Relaxed surfaces of Si3N4 (P31c)

Miller indices refer to the conventional cell with roughly a = 7.8 Å, c = 5.6 Å. A slab's termination, or an adsorbate's site, needn't be the most stable one. Unless it was free, the lattice is the bulk crystal's, which may come from another functional.

A (3-1-21) slab (80 N and 60 Si atoms), relaxed in r2SCAN with the first 52 atoms held:
140
Lattice="9.5747 0 0 3.4569 13.2078 0 0 0 25.7337" pbc="T T F"
Si 5.303 4.203 10.688
Si 5.323 10.575 10.68
N 3.81 7.431 10.811
Si 0.432 0.108 10.919
N 11.895 12.613 10.982
Si 2.917 5.969 11.099
N 5.145 12.181 11.315
N 6.807 4.498 11.507
Si 5.378 7.715 11.457
N 8.712 9.049 11.534
Si 10.11 10.099 11.485
N 9.667 4.134 11.674
N 3.981 4.73 11.671
N 11.566 9.192 11.706
Si 1.268 2.869 11.876
N 5.491 9.381 11.936
N 3.766 0.82 12.05
N 6.62 1.039 12.092
N 0.545 1.332 12.147
N 1.741 6.404 12.304
Si 10.986 12.821 12.452
N 9.933 11.431 12.585
Si 6.199 12.736 12.596
N 8.455 6.433 12.704
Si 9.914 5.485 12.757
Si 6.952 5.573 12.842
N 5.63 6.689 12.828
Si 5.164 1.285 12.993
Si 11.562 8.004 12.964
Si 8.601 8.121 13
N 7.108 11.349 13.124
Si 3.729 4.026 13.232
N 2.161 3.323 13.295
Si 6.215 9.887 13.412
N 4.986 2.891 13.628
Si 0.376 0.81 13.798
N 10.104 8.416 13.82
Si 8.676 11.633 13.77
N 12.01 12.967 13.847
N 3.39 8.052 13.987
N 7.279 8.648 13.984
N 5.289 13.11 14.019
N 5.332 0.092 14.248
Si 4.566 6.787 14.189
N 7.064 4.738 14.363
N 9.917 4.957 14.404
N 3.842 5.25 14.459
N 5.039 10.322 14.617
Si 1.253 3.531 14.765
N 9.773 2.142 14.898
Si 6.04 3.446 14.908
N 11.753 10.351 15.016
N 2.082 1.405 6.998
N 5.029 1.43 7.112
N 6.553 9.442 7.076
Si 3.543 2.131 7.224
N 10.223 6.483 7.379
N 3.619 6.598 7.401
Si 7.535 8.237 7.446
N 7.413 6.546 7.568
N 8.176 11.765 7.723
N 3.353 3.676 7.96
Si 8.973 5.724 8.035
Si 6.805 10.86 8.018
N 5.271 11.817 8.018
Si 2.115 6.805 8.076
N 11.889 11.778 8.104
Si 4.974 0.13 8.216
Si 2.011 0.339 8.259
Si 3.988 5.261 8.258
Si 3.776 11.174 8.406
N 9.988 3.639 8.487
N 8.648 8.671 8.727
Si 10.146 9.353 8.845
N 11.493 8.367 8.931
Si 9.355 2.208 9.003
Si 2.01 3.807 9.062
N 3.484 0.558 9.218
Si 6.768 6.194 9.173
N 6.376 0.227 9.325
N 0.61 0.772 9.312
N 5.39 5.173 9.258
N 8.239 5.352 9.519
N 2.403 5.483 9.507
Si 10.987 12.162 9.466
N 3.964 10.094 9.733
N 6.755 10.366 9.765
N 10.208 10.657 9.89
N 7.99 2.503 9.971
N 6.608 7.556 10.249
Si 7.648 8.976 10.153
Si 2.934 8.832 10.277
Si 6.582 1.532 10.412
N 5.146 2.52 10.415
Si 3.633 1.642 10.495
N 2.289 2.782 10.486
Si 8.263 4.1 10.657
Si 3.631 9.421 15.053
Si 10.257 9.516 15.13
N 8.947 10.644 15.188
Si 5.271 11.903 15.241
Si 8.447 5.207 15.274
Si 11.922 12.045 15.328
N 7.006 2.104 15.489
Si 6.914 7.936 15.579
Si 6.149 0.628 15.686
N 5.294 7.31 15.745
N 8.164 6.776 15.825
Si 3.626 4.631 16.028
N 2.348 3.462 16.114
Si 8.591 2.386 16.183
N 3.866 12.375 16.168
N 5.157 3.851 16.337
N 6.616 11.812 16.272
N 10.651 12.64 16.363
N 8.646 4.096 16.598
N 10.365 8.64 16.609
Si 7.855 10.614 16.579
N 3.566 9.06 16.734
N 4.945 1.029 16.887
N 7.6 8.917 16.893
N 3.183 5.919 16.999
Si 9.007 7.702 16.986
Si 3.917 7.458 17.089
Si 0.702 0.493 17.203
Si 7.208 13.047 17.317
Si 4.775 2.617 17.408
N 9.138 1.596 17.564
N 2.283 0.854 17.68
Si 11.659 9.129 17.727
Si 10.138 11.664 17.683
Si 2.284 2.944 17.845
N 8.434 11.734 17.856
Si 9.333 4.74 18.041
N 9.708 6.449 17.991
Si 1.885 6.135 18.16
N 11.155 10.604 18.333
N 1.366 4.343 18.496
N 2.666 7.661 18.538
N 3.769 3.05 18.584
